Relaxed surfaces of SbCuS2 (Pnma)

Miller indices refer to the conventional cell with roughly a = 6.0 Å, b = 3.8 Å, c = 14.3 Å. A slab's termination, or an adsorbate's site, needn't be the most stable one. Unless it was free, the lattice is the bulk crystal's, which may come from another functional.

A (001) slab (4 Cu, 8 S and 4 Sb atoms), relaxed in r2SCAN+D4:
16
Lattice="3.7727 0 0 0 6.0467 0 0 0 26.6171" pbc="T T F"
S 0.943 5.278 7.003
Cu 0.943 1.353 7.631
S 2.83 2.348 8.133
Sb 2.83 4.736 8.632
Sb 0.943 1.404 10.674
S 0.943 3.797 11.089
Cu 2.83 4.529 12.18
S 2.83 0.75 12.297
S 2.83 3.774 14.32
Cu 2.83 1.505 14.438
S 0.943 0.774 15.528
Sb 0.943 4.427 15.943
Sb 2.83 1.713 17.985
S 2.83 5.371 18.484
Cu 0.943 4.376 18.986
S 0.943 2.255 19.614

A (001) slab (4 Cu, 8 S and 4 Sb atoms), relaxed in r2SCAN+D4:
16
Lattice="3.7727 0 0 0 6.0467 0 0 0 26.8533" pbc="T T F"
Sb 0.943 1.432 7.232
S 0.943 3.753 7.655
Cu 2.83 4.453 8.71
S 2.83 0.668 8.779
Cu 2.83 1.471 10.899
S 2.83 3.747 10.871
S 0.943 0.722 11.985
Sb 0.943 4.384 12.503
Sb 2.83 1.662 14.35
S 2.83 5.325 14.869
S 0.943 2.3 15.983
Cu 0.943 4.576 15.955
Cu 0.943 1.594 18.143
S 0.943 5.379 18.075
S 2.83 2.293 19.199
Sb 2.83 4.615 19.621

A (013) slab (16 Cu, 32 S and 16 Sb atoms), relaxed in r2SCAN+D4:
64
Lattice="6.0467 0 0 0 18.3341 0 0 0 24.5445" pbc="T T F"
S 2.182 0.649 7.074
S 0.841 9.816 7.074
Sb 1.333 7.535 7.539
Sb 1.69 16.702 7.539
Cu 4.249 0.386 7.791
S 2.194 4.249 7.826
S 3.769 7.615 7.836
Cu 4.821 9.553 7.791
S 0.829 13.417 7.826
S 5.301 16.782 7.836
Sb 4.485 4.661 8.377
Sb 4.585 13.828 8.377
Cu 1.503 2.174 8.595
S 5.278 2.168 8.634
Cu 1.521 11.341 8.595
S 3.792 11.335 8.634
Cu 4.513 7.29 9.972
Cu 4.557 16.457 9.972
S 0.745 7.299 10.08
S 2.278 16.466 10.08
Sb 1.334 4.83 10.373
Sb 1.689 13.997 10.373
S 2.284 1.771 10.724
S 0.739 10.938 10.724
S 3.784 5.215 10.841
S 5.286 14.382 10.841
Sb 4.697 2.06 11.129
Sb 4.374 11.227 11.129
S 3.813 8.806 11.531
Cu 1.547 8.92 11.467
S 5.257 17.973 11.531
Cu 1.476 18.087 11.467
S 0.79 5.019 13.014
S 2.234 14.186 13.014
Cu 4.57 4.905 13.078
Cu 4.5 14.072 13.078
Sb 1.35 2.598 13.416
Sb 1.673 11.765 13.416
S 0.761 8.61 13.703
S 2.263 17.777 13.703
S 3.762 2.887 13.82
S 5.308 12.054 13.82
Sb 4.357 8.995 14.171
Sb 4.713 18.162 14.171
S 3.768 6.526 14.464
S 5.302 15.693 14.464
Cu 1.489 6.535 14.573
Cu 1.534 15.702 14.573
S 0.769 2.49 15.91
Cu 4.544 2.484 15.95
S 2.254 11.657 15.91
Cu 4.526 11.651 15.95
Sb 1.462 9.165 16.167
Sb 1.561 18.332 16.167
S 3.853 0.409 16.719
S 0.746 6.21 16.709
S 5.217 9.576 16.719
S 2.278 15.377 16.709
Cu 1.798 4.272 16.754
Cu 1.226 13.439 16.754
Sb 4.356 6.29 17.005
Sb 4.714 15.457 17.005
S 3.864 4.009 17.471
S 5.206 13.176 17.471

A (015) slab (20 Cu, 40 S and 20 Sb atoms), relaxed in r2SCAN+D4:
80
Lattice="6.0467 0 0 0 23.7461 0 0 0 25.414" pbc="T T F"
S 2.163 8.486 7.218
S 0.86 20.359 7.218
Sb 1.571 6.167 7.256
Sb 1.452 18.04 7.256
S 5.22 6.233 7.485
S 3.85 18.106 7.485
Cu 4.24 8.157 7.882
Cu 4.831 20.03 7.882
S 0.837 0.012 8.821
S 2.187 11.885 8.821
Cu 1.482 9.665 9.008
Cu 1.542 21.538 9.008
S 5.255 9.699 9.092
S 3.815 21.572 9.092
Sb 1.609 3.082 9.389
Sb 1.414 14.955 9.389
Sb 4.601 0.31 9.467
Cu 4.517 5.395 9.459
Sb 4.469 12.183 9.467
Cu 4.553 17.268 9.459
S 2.264 5.499 9.697
S 0.759 17.372 9.697
S 5.298 3.276 9.873
S 3.772 15.149 9.873
S 2.257 8.886 11.059
S 0.766 20.759 11.059
S 5.215 6.574 11.322
S 3.855 18.447 11.322
Cu 1.435 6.749 11.384
Cu 1.588 18.622 11.384
Sb 4.692 9.029 11.483
Sb 1.348 11.734 11.515
Sb 4.378 20.902 11.483
Sb 1.675 23.607 11.515
S 2.3 2.416 11.738
S 0.723 14.289 11.738
Cu 4.57 2.509 11.907
Cu 4.5 14.382 11.907
S 5.272 0.264 12.006
S 3.798 12.137 12.006
S 2.249 5.845 13.408
S 0.774 17.718 13.408
Cu 1.547 3.6 13.507
Cu 1.477 15.473 13.507
S 5.323 3.693 13.676
S 3.747 15.566 13.676
Sb 4.698 6.248 13.899
Sb 1.355 8.953 13.931
Sb 4.372 18.121 13.899
Sb 1.669 20.826 13.931
Cu 4.611 11.233 14.03
Cu 4.459 23.106 14.03
S 0.831 11.408 14.092
S 2.192 23.281 14.092
S 3.79 9.096 14.354
S 5.281 20.97 14.354
S 2.274 2.834 15.541
S 0.749 14.707 15.541
S 5.288 0.61 15.717
S 3.783 12.484 15.717
Sb 1.577 5.8 15.947
Sb 1.446 17.673 15.947
Cu 1.494 0.715 15.955
Sb 4.632 3.027 16.025
Cu 1.53 12.588 15.955
Sb 4.438 14.9 16.025
S 0.792 8.283 16.322
S 2.232 20.156 16.322
Cu 4.565 8.317 16.406
Cu 4.505 20.19 16.406
S 3.86 6.097 16.593
S 5.21 17.97 16.593
Cu 1.807 9.826 17.532
Cu 1.216 21.699 17.532
S 0.827 11.75 17.929
S 2.197 23.623 17.929
S 3.883 9.497 18.196
Sb 4.475 11.815 18.158
S 5.187 21.37 18.196
Sb 4.595 23.688 18.158

A (010) slab (12 Cu, 24 S and 12 Sb atoms), relaxed in r2SCAN+D4:
48
Lattice="6.0467 0 0 0 14.4234 0 0 0 23.7119" pbc="T T F"
S 2.201 9.729 6.982
S 5.224 11.907 6.982
S 3.867 1.513 7.183
S 0.844 5.699 7.183
Sb 1.614 0.864 7.448
Sb 4.638 6.347 7.448
Cu 4.278 10.023 7.747
Cu 1.255 11.612 7.747
Sb 1.774 8.077 8.661
Sb 4.798 13.559 8.661
S 5.289 8.421 8.896
S 2.266 13.214 8.896
Cu 4.565 2.52 9.12
Cu 1.542 4.691 9.12
S 0.804 2.526 9.197
S 3.828 4.685 9.197
S 2.21 9.795 10.649
S 5.233 11.84 10.649
Cu 4.483 9.689 10.746
Cu 1.459 11.946 10.746
S 3.795 1.501 11.043
S 0.772 5.711 11.043
Sb 1.405 0.999 11.195
Sb 4.429 6.213 11.195
Sb 1.618 8.21 12.517
Sb 4.641 13.425 12.517
S 5.275 8.713 12.669
S 2.252 12.923 12.669
Cu 4.587 2.477 12.966
Cu 1.564 4.734 12.966
S 0.814 2.584 13.063
S 3.837 4.628 13.063
S 2.219 9.738 14.515
S 5.242 11.897 14.515
Cu 4.505 9.732 14.592
Cu 1.481 11.903 14.592
S 3.781 1.21 14.816
S 0.758 6.002 14.816
Sb 1.249 0.865 15.051
Sb 4.273 6.347 15.051
Cu 4.792 2.811 15.965
Cu 1.769 4.401 15.965
Sb 1.409 8.076 16.263
Sb 4.432 13.559 16.263
S 5.203 8.724 16.529
S 2.18 12.911 16.529
S 0.823 2.517 16.729
S 3.846 4.695 16.729
